Relaxed surfaces of InAl3N4 (I-42m)

Miller indices refer to the conventional cell with roughly a = 4.5 Å, c = 9.0 Å. A slab's termination, or an adsorbate's site, needn't be the most stable one. Unless it was free, the lattice is the bulk crystal's, which may come from another functional.

A (110) slab (12 Al, 4 In and 16 N atoms), relaxed in r2SCAN with the first 16 atoms held:
32
Lattice="5.5141 0 0 -1.7856 5.217 0 0 0 25.7135" pbc="T T F"
N 2.85 1.904 10.376
Al 2.757 0 10.528
Al -0.893 2.608 10.528
N -0.8 4.512 10.68
Al 0 0 12.131
N -0.142 1.885 12.131
In 1.864 2.608 12.131
N 1.899 4.741 12.131
N -0.8 4.512 13.582
Al 2.757 0 13.734
Al -0.893 2.608 13.734
N 2.85 1.904 13.886
In 0 0 15.337
N 0.034 2.133 15.337
Al 1.864 2.608 15.337
N 1.722 4.494 15.337
N -0.717 4.453 7.157
N 2.881 1.882 7.436
Al 2.599 0.099 7.538
Al 4.476 2.726 7.538
In 5.513 0.001 8.865
N 0.054 2.112 8.931
Al 1.876 2.6 8.861
N 1.747 4.482 8.931
N 2.864 1.894 16.81
Al -0.889 2.607 16.97
Al 0.974 5.214 16.97
N -0.785 4.502 17.135
Al 5.356 0.113 18.322
N -0.096 1.878 18.494
In 1.776 2.672 18.492
N 1.921 4.7 18.494

A (102) slab (21 Al, 7 In and 28 N atoms), relaxed in r2SCAN:
56
Lattice="4.5342 0 0 0 12.7569 0 0 0 24.1867" pbc="T T F"
N 1.478 6.345 7.21
N 1.024 3.286 7.312
In 2.129 1.556 7.352
N 1.2 9.488 7.437
N 1.128 12.543 7.359
Al 2.098 4.708 7.539
Al 2.117 7.969 7.545
Al 2.082 11.042 7.561
In 0.018 6.317 8.8
N 3.526 11.102 8.751
Al 0.013 3.096 8.883
N 3.348 4.566 8.924
N 3.34 8.055 8.923
Al 0.008 9.504 8.869
Al 0.014 12.692 8.854
N 3.519 1.508 8.998
N 1.261 3.115 10.36
N 1.024 0.059 10.489
Al 2.279 1.503 10.489
Al 2.283 4.702 10.516
Al 2.279 7.882 10.519
N 1.045 9.346 10.509
In 2.279 11.089 10.52
N 1.244 6.277 10.615
N 3.529 7.882 11.956
N 3.309 1.354 12.093
In 0.021 3.087 12.093
N 3.309 4.821 12.094
Al 0.019 6.272 12.081
Al 0.021 9.466 12.093
Al 0.019 12.66 12.106
N 3.529 11.05 12.231
N 1.244 12.654 13.572
Al 2.283 1.472 13.671
Al 2.279 4.671 13.697
N 1.024 6.116 13.698
In 2.279 7.842 13.667
N 1.045 9.585 13.677
Al 2.279 11.05 13.668
N 1.261 3.06 13.826
N 3.519 4.667 15.188
N 3.348 1.609 15.263
Al 0.013 3.078 15.304
Al 0.014 6.239 15.332
Al 0.008 9.427 15.317
N 3.34 10.877 15.264
N 3.526 7.83 15.436
In 0.018 12.614 15.387
Al 2.098 1.467 16.648
Al 2.082 7.889 16.625
Al 2.117 10.962 16.641
N 1.2 9.443 16.749
In 2.129 4.618 16.835
N 1.128 6.389 16.828
N 1.024 2.888 16.875
N 1.478 12.587 16.976

A (111) slab (21 Al, 7 In and 28 N atoms), relaxed in r2SCAN with the first 21 atoms held:
56
Lattice="6.4123 0 0 -3.2062 9.528 0 0 0 24.6425" pbc="T T F"
N 0 0.551 10.475
Al 1.603 1.573 10.679
Al 4.809 1.573 10.679
N -1.755 7.308 11.026
N 1.755 7.308 11.026
In 0 8.449 11.434
Al 3.206 8.449 11.434
N 0 4.877 11.699
N 3.206 4.775 11.985
Al -1.603 5.797 12.189
Al 1.603 5.797 12.189
N 1.755 2.004 12.536
N 4.657 2.004 12.536
In 0 3.146 12.944
Al 3.206 3.146 12.944
N 3.206 9.102 13.208
N 0 9 13.495
Al 1.603 0.494 13.698
Al 4.809 0.494 13.698
N -1.451 6.229 14.045
N 1.451 6.229 14.045
N 0 1.909 7.205
N 3.206 1.759 7.51
Al 1.58 2.438 7.847
Al 4.832 2.438 7.847
In 3.206 9.455 7.997
N -1.415 8.503 8.243
N 1.415 8.503 8.243
Al 3.206 0.105 8.418
N 3.206 6.08 8.785
N 0 5.873 9.018
Al -1.565 6.877 9.099
Al 1.565 6.877 9.099
N 1.461 3.118 9.584
N 4.951 3.118 9.584
In 3.206 4.3 9.835
Al 0 4.255 9.864
N 3.206 0.703 10.268
In 3.206 7.336 14.338
Al 0 7.362 14.391
N 3.206 3.737 14.818
N 0 3.712 15.104
Al 1.637 4.694 15.227
Al 4.775 4.694 15.227
N 1.481 0.972 15.538
N 4.931 0.972 15.538
Al 0 1.993 15.658
N 0 8.056 16.332
Al -1.595 8.981 16.493
Al 1.595 8.981 16.493
In 3.206 2.217 16.552
N 3.206 8.077 16.802
N -1.763 5.272 17.015
N 1.763 5.272 17.015
Al 3.206 6.256 17.221
In 0 6.134 17.388
